Relaxed point defects in BCuS2 (Pna21)

Each is one defect in a periodic cell, named by the atoms that it adds and removes. Nearby atoms may have rearranged, and its site needn't be the most stable one. Unless it was free, the lattice is the bulk crystal's, which may come from another functional.

One B vacancy (B31Cu32S64, charge -2, atomic moments summing to 0.8 μB), relaxed in r2SCAN:
127
Lattice="0 -7.0029 -11.2705 0 7.0029 -11.2705 11.4253 -7.0029 0" pbc="T T T"
S 4.931 -1.725 -20.272
S 1.98 -0.329 -20.268
B 1.081 -1.995 -19.757
Cu 9.634 -6.823 -19.667
Cu 6.568 -5.096 -19.697
Cu 3.951 -3.66 -19.651
S 9.55 -3.467 -17.759
S 1.183 -2.095 -17.799
S 6.894 -1.399 -17.795
S 3.852 -0.019 -17.774
S 9.45 -6.646 -17.456
S 6.499 -5.279 -17.449
S 3.744 -3.853 -17.45
S 0.779 1.804 -17.447
Cu 10.556 -8.598 -16.906
B 7.556 -6.825 -16.913
B 4.634 -5.526 -16.924
B 10.35 -4.975 -16.929
B 1.836 -3.665 -16.897
Cu 4.851 -1.9 -16.883
Cu 1.77 -0.131 -16.882
Cu 7.476 -3.342 -16.826
S 7.574 -6.976 -14.95
S 4.523 -5.599 -14.973
S 10.234 -4.892 -14.966
S 1.85 -3.494 -14.968
S 7.568 0.023 -14.953
S 4.532 1.401 -14.961
S 1.866 3.481 -14.919
S 10.601 -8.761 -14.676
S 1.964 -0.308 -14.682
S 7.675 -3.151 -14.623
S 10.629 -1.769 -14.609
S 4.905 -1.721 -14.644
B 9.584 -10.311 -14.097
B 6.784 -8.491 -14.113
B 3.87 -7.174 -14.081
Cu 6.574 -5.097 -14.058
B 9.584 -3.319 -14.084
B 1.032 -1.942 -14.102
B 6.764 -1.485 -14.113
B 3.844 -0.176 -14.1
Cu 0.856 1.602 -14.055
Cu 9.647 -6.838 -14.005
Cu 0.838 -5.385 -14.043
Cu 3.947 -3.663 -13.994
S 1.212 -2.152 -12.272
S 6.91 -8.418 -12.158
S 6.877 -1.413 -12.157
S 9.569 -10.474 -12.138
S 3.873 -7.019 -12.135
S 9.571 -3.484 -12.126
S 3.826 -0.064 -12.127
S 1.193 4.905 -12.137
S 9.512 -6.699 -11.797
S 0.701 -5.297 -11.845
S 6.601 -5.335 -11.813
S 3.896 -3.901 -11.813
S 9.387 0.342 -11.811
S 6.473 1.706 -11.818
S 0.803 1.773 -11.806
S 3.74 3.14 -11.802
B 10.375 -12.032 -11.343
Cu 10.725 -8.647 -11.255
B 7.62 -6.856 -11.284
B 4.728 -5.48 -11.346
B 10.366 -5.002 -11.297
B 7.523 0.16 -11.288
B 4.61 1.458 -11.296
B 1.839 3.326 -11.276
Cu 7.489 -10.377 -11.219
Cu 4.852 -8.9 -11.25
Cu 1.757 -7.129 -11.203
Cu 7.496 -3.352 -11.192
Cu 4.89 -1.985 -11.236
Cu 10.552 -1.582 -11.248
Cu 1.717 -0.252 -11.241
S 10.248 -11.903 -9.343
S 7.597 -6.992 -9.311
S 4.551 -5.599 -9.342
S 10.239 -4.898 -9.337
S 1.852 -3.467 -9.262
S 7.557 0.019 -9.316
S 4.525 1.391 -9.338
S 1.868 3.485 -9.31
S 7.683 -10.165 -9.006
S 10.648 -8.792 -8.974
S 7.678 -3.153 -8.993
S 10.633 -1.763 -9.004
S 4.907 -1.74 -8.987
S 1.966 -0.358 -8.989
B 9.595 -10.332 -8.468
B 6.794 -8.497 -8.487
B 3.892 -7.16 -8.471
B 9.585 -3.316 -8.468
B 6.762 -1.486 -8.479
B 3.847 -0.184 -8.47
Cu 9.667 -6.861 -8.375
Cu 0.893 -5.327 -8.442
Cu 6.571 -5.105 -8.427
Cu 3.87 -3.673 -8.369
B 1.109 -2.075 -8.378
Cu 0.864 1.587 -8.43
S 9.552 -3.474 -6.508
S 6.893 -1.393 -6.52
S 3.839 -0.026 -6.497
S 1.162 -2.074 -6.434
S 9.448 -6.648 -6.174
S 6.498 -5.276 -6.179
S 3.744 -3.844 -6.153
S 0.784 1.788 -6.185
B 4.631 -5.51 -5.653
B 10.348 -4.976 -5.656
Cu 10.538 -8.585 -5.581
B 7.547 -6.823 -5.645
B 1.833 -3.657 -5.608
Cu 7.476 -3.339 -5.569
Cu 4.852 -1.9 -5.608
Cu 1.773 -0.126 -5.539
S 10.231 -4.89 -3.709
S 7.676 -3.153 -3.368
S 4.924 -1.724 -3.362
S 1.974 -0.344 -3.347
Cu 6.572 -5.093 -2.789
B 1.076 -2.007 -2.82
Cu 9.63 -6.834 -2.74
Cu 3.95 -3.655 -2.732

One interstitial S atom (B32Cu32S65, charge -2), relaxed in r2SCAN:
129
Lattice="0 -7.0029 -11.2705 0 7.0029 -11.2705 11.4253 -7.0029 0" pbc="T T T"
S 4.914 -1.737 -20.293
S 1.956 -0.397 -20.289
B 1.061 -2.049 -19.757
Cu 9.662 -6.871 -19.743
Cu 3.937 -3.674 -19.72
Cu 6.563 -5.132 -19.605
S 9.535 -3.49 -17.782
S 1.17 -2.116 -17.801
S 6.878 -1.434 -17.772
S 3.815 -0.051 -17.732
S 9.496 -6.658 -17.557
S 3.73 -3.832 -17.53
S 0.777 1.762 -17.465
S 6.484 -5.35 -17.335
B 7.62 -6.912 -16.956
B 4.564 -5.522 -16.967
B 10.334 -5.003 -16.961
Cu 10.574 -8.601 -16.872
B 1.843 -3.679 -16.922
Cu 4.838 -1.933 -16.87
Cu 7.449 -3.392 -16.828
Cu 1.736 -0.169 -16.824
S 8.096 -7.754 -15.337
S 3.753 -5.58 -15.26
S 10.147 -4.933 -15.004
S 4.505 1.43 -14.957
S 1.821 3.43 -14.952
S 1.875 -3.493 -14.944
S 10.674 -8.853 -14.62
S 7.652 -3.056 -14.647
S 10.536 -1.855 -14.646
S 4.92 -1.689 -14.637
S 1.942 -0.341 -14.622
S 6.21 -6.137 -14.221
B 9.572 -10.51 -14.146
B 6.729 -7.884 -14.076
B 4.522 -6.806 -14.066
Cu 4.01 -3.666 -14.054
B 9.528 -3.341 -14.125
B 1.065 -2.029 -14.123
B 6.795 -1.402 -14.145
B 3.836 -0.145 -14.102
Cu 0.781 1.573 -14.082
Cu 9.67 -6.851 -13.993
Cu 0.917 -5.522 -14.021
Cu 6.571 -4.276 -13.224
S 6.974 -8.346 -12.166
S 3.901 -6.941 -12.172
S 9.585 -3.49 -12.159
S 1.197 -2.118 -12.154
S 6.88 -1.308 -12.174
S 1.161 4.878 -12.164
S 9.592 -10.522 -12.147
S 3.829 0.001 -12.142
S 9.44 -6.645 -11.801
S 0.821 -5.24 -11.808
S 3.761 -3.857 -11.807
S 9.459 0.354 -11.823
S 0.777 1.766 -11.832
S 6.491 1.762 -11.803
S 3.735 3.171 -11.828
B 10.38 -11.995 -11.297
Cu 4.886 -8.847 -11.3
Cu 10.56 -8.612 -11.271
Cu 1.831 -7.196 -11.25
S 6.512 -5.205 -11.266
B 10.349 -5.001 -11.294
B 1.854 -3.686 -11.283
Cu 4.839 -1.888 -11.291
Cu 10.562 -1.595 -11.255
B 7.553 0.234 -11.276
B 4.634 1.507 -11.299
B 1.818 3.321 -11.292
Cu 7.515 -10.312 -11.239
B 7.562 -6.84 -11.177
B 4.61 -5.525 -11.165
Cu 7.598 -3.156 -11.23
Cu 1.754 -0.162 -11.216
S 10.254 -11.912 -9.347
S 10.221 -4.918 -9.336
S 1.869 -3.551 -9.317
S 7.563 0.028 -9.32
S 4.529 1.372 -9.347
S 1.849 3.444 -9.33
S 7.6 -7.051 -9.227
S 4.44 -5.638 -9.226
S 4.915 -1.75 -9.057
S 7.658 -10.206 -9.006
S 10.623 -8.812 -9.021
S 7.701 -3.147 -9.011
S 10.634 -1.813 -9.013
S 1.948 -0.385 -9.024
B 9.563 -10.352 -8.472
B 1.059 -2.056 -8.489
B 6.772 -1.504 -8.507
B 3.855 -0.211 -8.49
B 6.773 -8.547 -8.45
B 3.821 -7.224 -8.415
Cu 9.685 -6.876 -8.372
Cu 0.861 -5.447 -8.434
Cu 6.56 -5.126 -8.422
B 9.586 -3.338 -8.439
Cu 0.846 1.561 -8.443
Cu 3.942 -3.641 -8.348
S 6.888 -1.447 -6.603
S 3.81 -0.049 -6.573
S 9.559 -3.503 -6.484
S 1.163 -2.138 -6.537
S 9.454 -6.671 -6.186
S 6.477 -5.302 -6.196
S 3.736 -3.85 -6.151
S 0.808 1.765 -6.209
B 7.545 -6.833 -5.659
B 10.381 -5.015 -5.653
Cu 10.546 -8.611 -5.623
B 4.627 -5.527 -5.649
B 1.822 -3.702 -5.638
Cu 4.862 -1.868 -5.587
Cu 1.673 -0.207 -5.556
Cu 7.48 -3.403 -5.545
S 7.589 -6.947 -3.709
S 10.4 -4.996 -3.711
S 4.998 -1.608 -3.356
S 1.767 -0.507 -3.372
S 7.773 -3.455 -3.334
B 0.943 -2.061 -2.885
Cu 9.646 -6.873 -2.752
Cu 6.537 -5.195 -2.75
Cu 3.951 -3.534 -2.775

One interstitial S atom (B32Cu32S65, charge -1, atomic moments summing to 0.8 μB), loosely relaxed in r2SCAN:
129
Lattice="0 -7.0029 -11.2705 0 7.0029 -11.2705 11.4253 -7.0029 0" pbc="T T T"
S 4.915 -1.734 -20.29
S 1.955 -0.395 -20.286
B 1.062 -2.052 -19.761
Cu 9.66 -6.873 -19.727
Cu 3.937 -3.67 -19.724
Cu 6.564 -5.133 -19.607
S 9.534 -3.498 -17.782
S 1.175 -2.118 -17.803
S 6.88 -1.434 -17.778
S 3.812 -0.052 -17.735
S 9.479 -6.674 -17.543
S 3.739 -3.831 -17.535
S 0.771 1.758 -17.459
S 6.489 -5.359 -17.332
B 7.596 -6.937 -16.966
B 4.57 -5.526 -16.98
B 10.327 -5.013 -16.961
Cu 10.572 -8.605 -16.875
B 1.853 -3.681 -16.927
Cu 4.84 -1.928 -16.876
Cu 7.446 -3.398 -16.836
Cu 1.732 -0.172 -16.823
S 8.04 -7.775 -15.291
S 3.784 -5.569 -15.258
S 10.128 -4.948 -15.001
S 4.51 1.445 -14.96
S 1.805 3.423 -14.952
S 1.88 -3.482 -14.946
S 7.652 -3.042 -14.66
S 10.687 -8.853 -14.624
S 10.534 -1.861 -14.649
S 4.922 -1.674 -14.643
S 1.947 -0.328 -14.621
S 6.243 -6.11 -14.185
B 9.627 -10.499 -14.148
B 4.532 -6.79 -14.058
Cu 4.012 -3.649 -14.053
B 9.526 -3.347 -14.118
B 1.082 -2.016 -14.118
B 6.793 -1.39 -14.15
B 3.838 -0.133 -14.1
Cu 0.767 1.577 -14.083
B 6.707 -7.887 -14.007
Cu 9.662 -6.87 -13.997
Cu 0.941 -5.505 -14.035
Cu 6.538 -4.227 -13.215
S 9.606 -10.521 -12.155
S 3.904 -6.939 -12.177
S 9.564 -3.489 -12.152
S 1.197 -2.112 -12.151
S 6.878 -1.304 -12.18
S 1.155 4.878 -12.162
S 6.963 -8.359 -12.138
S 3.828 0.007 -12.144
S 9.434 -6.651 -11.802
S 0.825 -5.242 -11.813
S 3.76 -3.856 -11.806
S 9.461 0.351 -11.824
S 0.771 1.767 -11.83
S 6.497 1.771 -11.804
S 3.729 3.175 -11.827
B 10.385 -12.001 -11.3
Cu 4.864 -8.847 -11.295
Cu 10.563 -8.613 -11.27
S 6.51 -5.216 -11.289
B 10.344 -5 -11.298
B 1.85 -3.685 -11.282
Cu 4.838 -1.885 -11.297
Cu 10.559 -1.598 -11.256
B 7.557 0.236 -11.279
B 4.633 1.512 -11.302
B 1.812 3.322 -11.29
Cu 7.538 -10.318 -11.231
Cu 1.829 -7.198 -11.247
B 7.572 -6.85 -11.165
B 4.603 -5.522 -11.163
Cu 7.569 -3.161 -11.22
Cu 1.753 -0.157 -11.212
S 10.25 -11.92 -9.35
S 4.534 1.378 -9.352
S 10.222 -4.92 -9.343
S 1.865 -3.554 -9.318
S 7.566 0.029 -9.323
S 1.848 3.44 -9.33
S 7.609 -7.048 -9.222
S 4.437 -5.633 -9.229
S 4.913 -1.752 -9.059
S 7.66 -10.21 -9.004
S 10.623 -8.817 -9.02
S 7.701 -3.15 -9.004
S 10.632 -1.813 -9.013
S 1.948 -0.386 -9.023
B 9.567 -10.358 -8.473
B 6.775 -8.55 -8.454
B 1.059 -2.057 -8.489
B 6.768 -1.504 -8.518
B 3.854 -0.208 -8.501
B 3.82 -7.222 -8.418
Cu 9.701 -6.879 -8.371
Cu 0.856 -5.447 -8.432
Cu 6.555 -5.132 -8.435
B 9.593 -3.342 -8.445
Cu 0.845 1.56 -8.443
Cu 3.937 -3.637 -8.348
S 6.875 -1.462 -6.605
S 3.813 -0.052 -6.58
S 9.569 -3.507 -6.489
S 1.16 -2.14 -6.537
S 9.456 -6.675 -6.188
S 6.475 -5.306 -6.202
S 3.733 -3.849 -6.155
S 0.815 1.763 -6.208
B 7.548 -6.834 -5.669
B 4.622 -5.526 -5.656
B 10.389 -5.022 -5.659
Cu 10.541 -8.62 -5.625
B 1.816 -3.701 -5.639
Cu 7.487 -3.42 -5.554
Cu 4.853 -1.87 -5.579
Cu 1.684 -0.212 -5.556
S 7.601 -6.936 -3.715
S 10.411 -5.004 -3.713
S 7.818 -3.462 -3.352
S 1.765 -0.509 -3.37
S 4.998 -1.591 -3.343
B 0.939 -2.066 -2.881
Cu 9.656 -6.878 -2.754
Cu 6.558 -5.185 -2.769
Cu 3.914 -3.519 -2.768

One interstitial S atom (B32Cu32S65, charge -3, atomic moments summing to 0.5 μB), relaxed in r2SCAN:
129
Lattice="0 -7.0029 -11.2705 0 7.0029 -11.2705 11.4253 -7.0029 0" pbc="T T T"
S 4.915 -1.734 -20.292
S 1.959 -0.396 -20.289
B 1.064 -2.048 -19.755
Cu 9.659 -6.872 -19.744
Cu 3.938 -3.673 -19.723
Cu 6.56 -5.141 -19.608
S 9.531 -3.491 -17.776
S 1.173 -2.117 -17.798
S 6.876 -1.443 -17.762
S 3.818 -0.045 -17.73
S 9.497 -6.659 -17.558
S 3.731 -3.835 -17.534
S 0.778 1.766 -17.463
S 6.484 -5.354 -17.338
B 7.62 -6.912 -16.954
B 4.564 -5.531 -16.972
B 10.334 -5.004 -16.958
Cu 10.576 -8.601 -16.867
B 1.842 -3.68 -16.914
Cu 4.832 -1.934 -16.868
Cu 7.449 -3.4 -16.811
Cu 1.737 -0.169 -16.822
S 8.094 -7.748 -15.333
S 3.747 -5.604 -15.283
S 10.149 -4.929 -15.005
S 7.585 0.043 -14.979
S 4.507 1.464 -14.957
S 1.902 -3.491 -14.945
S 1.815 3.438 -14.95
S 10.683 -8.857 -14.615
S 7.644 -3.092 -14.624
S 10.531 -1.854 -14.638
S 4.904 -1.663 -14.643
S 1.944 -0.336 -14.619
S 6.215 -6.106 -14.196
B 9.581 -10.514 -14.146
B 6.726 -7.856 -14.074
B 4.536 -6.798 -14.084
B 9.517 -3.339 -14.127
B 1.079 -2.035 -14.116
B 6.787 -1.426 -14.148
B 3.846 -0.125 -14.116
Cu 0.78 1.575 -14.081
Cu 9.673 -6.847 -13.992
Cu 0.939 -5.494 -14.003
Cu 4.093 -3.677 -14.044
Cu 6.384 -4.182 -13.215
S 6.977 -8.351 -12.166
S 3.906 -6.934 -12.182
S 9.58 -3.493 -12.156
S 6.881 -1.316 -12.176
S 1.159 4.877 -12.16
S 9.595 -10.525 -12.145
S 1.21 -2.131 -12.149
S 3.839 0.004 -12.15
S 9.451 -6.655 -11.797
S 0.807 -5.243 -11.785
S 3.77 -3.862 -11.836
S 9.448 0.354 -11.822
S 0.78 1.765 -11.83
S 6.492 1.765 -11.807
S 3.735 3.177 -11.831
B 10.375 -12.003 -11.296
Cu 4.882 -8.838 -11.305
Cu 10.573 -8.622 -11.267
Cu 1.839 -7.194 -11.253
S 6.542 -5.226 -11.289
B 10.348 -5.002 -11.296
Cu 4.844 -1.919 -11.313
Cu 10.555 -1.597 -11.255
B 7.55 0.231 -11.289
B 4.634 1.509 -11.308
B 1.819 3.321 -11.293
Cu 7.52 -10.313 -11.235
B 7.567 -6.848 -11.171
B 4.632 -5.508 -11.192
B 1.838 -3.707 -11.25
Cu 7.582 -3.175 -11.234
Cu 1.761 -0.17 -11.225
S 4.527 1.372 -9.356
S 10.253 -11.915 -9.345
S 10.221 -4.919 -9.335
S 1.86 -3.546 -9.305
S 7.562 0.025 -9.327
S 1.848 3.444 -9.329
S 7.601 -7.066 -9.218
S 4.436 -5.632 -9.239
S 4.918 -1.756 -9.076
S 7.657 -10.213 -9.001
S 10.618 -8.815 -9.014
S 7.699 -3.153 -9.013
S 10.635 -1.815 -9.011
S 1.946 -0.391 -9.028
B 9.562 -10.358 -8.466
B 1.049 -2.059 -8.473
B 6.772 -1.507 -8.514
B 3.859 -0.22 -8.506
B 6.775 -8.555 -8.437
B 3.827 -7.214 -8.415
Cu 9.682 -6.877 -8.368
Cu 0.862 -5.446 -8.431
Cu 6.551 -5.138 -8.431
Cu 3.939 -3.638 -8.354
B 9.582 -3.339 -8.439
Cu 0.847 1.556 -8.444
S 6.893 -1.448 -6.608
S 3.812 -0.053 -6.591
S 9.561 -3.504 -6.482
S 1.158 -2.13 -6.525
S 9.452 -6.671 -6.182
S 6.478 -5.304 -6.2
S 3.736 -3.843 -6.157
S 0.809 1.764 -6.21
B 7.541 -6.838 -5.653
Cu 10.54 -8.611 -5.617
B 4.628 -5.516 -5.645
B 10.384 -5.017 -5.648
B 1.822 -3.696 -5.634
Cu 4.867 -1.865 -5.598
Cu 1.677 -0.199 -5.55
Cu 7.483 -3.408 -5.547
S 10.414 -5.001 -3.706
S 5.009 -1.6 -3.366
S 1.758 -0.5 -3.364
S 7.785 -3.459 -3.338
B 0.935 -2.052 -2.879
Cu 9.639 -6.87 -2.751
Cu 6.549 -5.198 -2.756
Cu 3.944 -3.507 -2.779

One interstitial Cu atom (B32Cu33S64, charge +1), relaxed in r2SCAN:
129
Lattice="0 -7.0029 -11.2705 0 7.0029 -11.2705 11.4253 -7.0029 0" pbc="T T T"
S 4.928 -1.73 -20.278
S 1.973 -0.36 -20.266
B 1.078 -2.034 -19.772
Cu 9.667 -6.849 -19.678
Cu 6.574 -5.087 -19.698
Cu 3.951 -3.661 -19.653
S 9.538 -3.428 -17.794
S 1.195 -2.138 -17.809
S 6.896 -1.394 -17.796
S 3.9 -0.025 -17.793
S 9.434 -6.622 -17.477
S 6.496 -5.275 -17.453
S 3.744 -3.862 -17.452
S 0.791 1.8 -17.475
B 10.32 -4.917 -16.97
Cu 10.556 -8.787 -16.907
B 7.526 -6.823 -16.914
B 4.635 -5.526 -16.931
B 1.85 -3.708 -16.917
Cu 4.858 -1.921 -16.88
Cu 1.918 -0.22 -16.886
Cu 7.466 -3.338 -16.827
Cu 11.266 -6.803 -15.827
S 7.57 -6.977 -14.957
S 4.532 -5.608 -14.973
S 10.183 -4.833 -14.991
S 7.579 0.037 -14.952
S 4.531 1.405 -14.977
S 1.866 3.476 -14.951
S 1.877 -3.549 -14.947
S 10.638 -8.814 -14.615
S 7.679 -3.125 -14.624
S 10.637 -1.754 -14.632
S 4.93 -1.721 -14.636
S 1.991 -0.379 -14.628
B 9.546 -10.369 -14.083
B 6.779 -8.487 -14.111
B 3.87 -7.18 -14.096
Cu 0.86 -5.416 -14.06
Cu 6.571 -5.08 -14.064
B 9.563 -3.255 -14.062
B 1.092 -2.057 -14.093
B 6.785 -1.466 -14.109
B 3.913 -0.168 -14.088
Cu 0.835 1.622 -14.055
Cu 9.625 -6.828 -14.001
Cu 3.958 -3.657 -14.016
S 6.894 -8.397 -12.159
S 6.893 -1.39 -12.153
S 1.183 4.895 -12.153
S 9.55 -10.479 -12.13
S 3.84 -7.033 -12.135
S 9.55 -3.458 -12.118
S 1.187 -2.115 -12.149
S 3.846 -0.028 -12.136
S 9.451 -6.648 -11.811
S 6.5 -5.277 -11.821
S 0.788 -5.23 -11.816
S 3.744 -3.857 -11.816
S 9.454 0.353 -11.812
S 6.499 1.727 -11.817
S 0.788 1.775 -11.819
S 3.746 3.149 -11.815
B 10.352 -11.988 -11.297
Cu 10.564 -8.596 -11.254
B 7.547 -6.822 -11.281
B 4.639 -5.523 -11.304
B 10.35 -4.978 -11.301
B 1.846 -3.691 -11.278
B 7.555 0.184 -11.28
B 4.641 1.482 -11.297
B 1.848 3.322 -11.284
Cu 7.47 -10.343 -11.205
Cu 4.851 -8.909 -11.249
Cu 1.763 -7.162 -11.197
Cu 7.465 -3.34 -11.202
Cu 4.852 -1.909 -11.245
Cu 10.566 -1.582 -11.244
Cu 1.767 -0.161 -11.202
S 10.245 -4.899 -9.35
S 10.237 -11.888 -9.343
S 7.581 -6.97 -9.318
S 4.531 -5.607 -9.348
S 1.874 -3.533 -9.314
S 7.58 0.033 -9.315
S 4.533 1.396 -9.339
S 1.874 3.463 -9.325
S 7.678 -10.146 -9.009
S 10.642 -8.771 -9.013
S 7.679 -3.146 -9.003
S 10.639 -1.783 -8.999
S 4.927 -1.725 -9.001
S 1.974 -0.354 -9
B 9.576 -10.303 -8.484
B 6.787 -8.481 -8.485
B 3.88 -7.186 -8.489
Cu 0.859 -5.421 -8.452
B 9.58 -3.33 -8.486
B 1.078 -2.02 -8.487
B 6.786 -1.478 -8.484
B 3.873 -0.179 -8.466
Cu 9.658 -6.841 -8.386
Cu 6.571 -5.09 -8.43
Cu 3.955 -3.66 -8.384
Cu 0.861 1.589 -8.432
S 9.523 -3.529 -6.521
S 1.184 -2.108 -6.522
S 6.899 -1.396 -6.523
S 3.844 -0.032 -6.501
S 9.456 -6.669 -6.185
S 6.512 -5.273 -6.185
S 3.755 -3.849 -6.18
S 0.787 1.763 -6.186
B 4.66 -5.511 -5.666
B 10.348 -5.012 -5.664
Cu 10.57 -8.591 -5.609
B 7.557 -6.826 -5.647
B 1.863 -3.662 -5.64
Cu 7.464 -3.335 -5.557
Cu 4.856 -1.901 -5.609
Cu 1.77 -0.166 -5.562
S 10.242 -4.905 -3.704
S 7.67 -3.157 -3.361
S 4.922 -1.724 -3.366
S 1.972 -0.353 -3.36
Cu 6.569 -5.097 -2.789
B 1.074 -2.012 -2.838
Cu 9.65 -6.835 -2.74
Cu 3.948 -3.656 -2.742

One interstitial B atom (B33Cu32S64, charge +3), loosely relaxed in r2SCAN:
129
Lattice="0 -7.0029 -11.2705 0 7.0029 -11.2705 11.4253 -7.0029 0" pbc="T T T"
S 4.918 -1.71 -20.27
S 1.943 -0.342 -20.301
B 1.036 -2.006 -19.808
Cu 6.559 -5.074 -19.683
Cu 9.669 -6.845 -19.65
Cu 3.976 -3.609 -19.604
S 1.135 -2.104 -17.855
S 9.557 -3.479 -17.77
S 6.855 -1.403 -17.787
S 3.755 0.04 -17.821
S 9.463 -6.656 -17.453
S 0.785 1.792 -17.466
S 6.517 -5.265 -17.429
S 3.681 -3.897 -17.331
B 1.593 -3.726 -17.069
Cu 4.759 -1.784 -17.024
Cu 10.541 -8.607 -16.89
B 7.581 -6.835 -16.908
B 4.713 -5.608 -16.896
B 10.361 -4.986 -16.935
Cu 7.5 -3.321 -16.823
Cu 1.69 -0.173 -16.837
B 3.542 -2.907 -15.644
S 1.833 -3.401 -15.098
S 10.27 -4.94 -14.977
S 7.448 0.13 -14.963
S 4.464 1.35 -14.987
S 7.593 -6.976 -14.943
S 4.583 -5.676 -14.944
S 1.893 3.483 -14.949
S 4.657 -1.767 -14.732
S 10.592 -8.815 -14.641
S 7.815 -3.083 -14.63
S 10.674 -1.797 -14.64
S 1.816 -0.267 -14.62
B 9.561 -10.366 -14.068
B 6.803 -8.49 -14.097
B 3.891 -7.237 -14.053
Cu 0.856 -5.479 -14.058
B 9.68 -3.377 -14.093
B 0.993 -1.931 -14.072
B 3.658 -0.141 -14.1
Cu 9.64 -6.862 -14.001
Cu 6.634 -5.078 -14.043
Cu 0.846 1.688 -14.021
Cu 4.203 -3.803 -13.908
B 7.545 -1.372 -13.941
S 6.992 -1.366 -12.167
S 9.552 -10.474 -12.12
S 6.899 -8.396 -12.147
S 3.853 -7.041 -12.11
S 9.596 -3.491 -12.134
S 1.19 -2.087 -12.15
S 3.85 -0.056 -12.145
S 1.198 4.896 -12.149
S 9.47 -6.661 -11.806
S 6.529 -5.269 -11.803
S 0.802 -5.203 -11.833
S 3.777 -3.858 -11.77
S 9.469 0.366 -11.811
S 6.501 1.73 -11.782
S 0.806 1.775 -11.793
S 3.75 3.138 -11.804
B 10.359 -11.972 -11.292
B 7.578 -6.83 -11.274
B 4.671 -5.54 -11.278
B 10.366 -4.996 -11.278
B 1.834 -3.668 -11.28
Cu 4.904 -1.902 -11.275
Cu 10.576 -1.589 -11.261
B 4.64 1.486 -11.29
B 1.857 3.318 -11.271
Cu 7.474 -10.336 -11.187
Cu 4.857 -8.928 -11.24
Cu 10.567 -8.598 -11.243
Cu 1.755 -7.147 -11.227
Cu 7.517 -3.323 -11.209
Cu 1.789 -0.149 -11.178
B 7.589 0.207 -11.232
S 10.245 -11.899 -9.342
S 7.581 -6.97 -9.307
S 4.534 -5.604 -9.339
S 10.233 -4.909 -9.331
S 1.874 -3.529 -9.324
S 7.588 0.052 -9.286
S 4.516 1.41 -9.312
S 1.874 3.48 -9.3
S 7.682 -10.146 -8.99
S 10.642 -8.779 -9.002
S 7.682 -3.148 -8.998
S 10.609 -1.781 -9.025
S 4.943 -1.717 -9.015
S 1.98 -0.357 -8.985
B 9.592 -10.322 -8.465
B 6.783 -8.484 -8.495
B 3.838 -7.166 -8.503
B 9.575 -3.332 -8.471
B 1.076 -2.021 -8.48
B 6.8 -1.476 -8.477
B 3.879 -0.183 -8.471
Cu 0.861 1.585 -8.469
Cu 9.652 -6.861 -8.379
Cu 0.855 -5.403 -8.435
Cu 6.574 -5.088 -8.422
Cu 3.957 -3.646 -8.391
S 9.536 -3.489 -6.492
S 1.184 -2.104 -6.52
S 6.89 -1.388 -6.517
S 3.846 -0.023 -6.496
S 9.412 -6.69 -6.18
S 6.477 -5.28 -6.173
S 3.744 -3.83 -6.185
S 0.704 1.704 -6.223
B 7.539 -6.824 -5.677
B 4.603 -5.502 -5.68
B 10.279 -5.027 -5.671
Cu 10.565 -8.615 -5.611
B 1.844 -3.674 -5.645
Cu 7.466 -3.339 -5.563
Cu 4.86 -1.905 -5.598
Cu 1.788 -0.169 -5.556
S 10.282 -4.945 -3.682
S 7.678 -3.168 -3.359
S 2.01 -0.358 -3.359
S 4.942 -1.754 -3.347
Cu 9.476 -6.939 -2.775
B 1.102 -2.015 -2.833
Cu 6.449 -5.016 -2.738
Cu 3.971 -3.69 -2.741
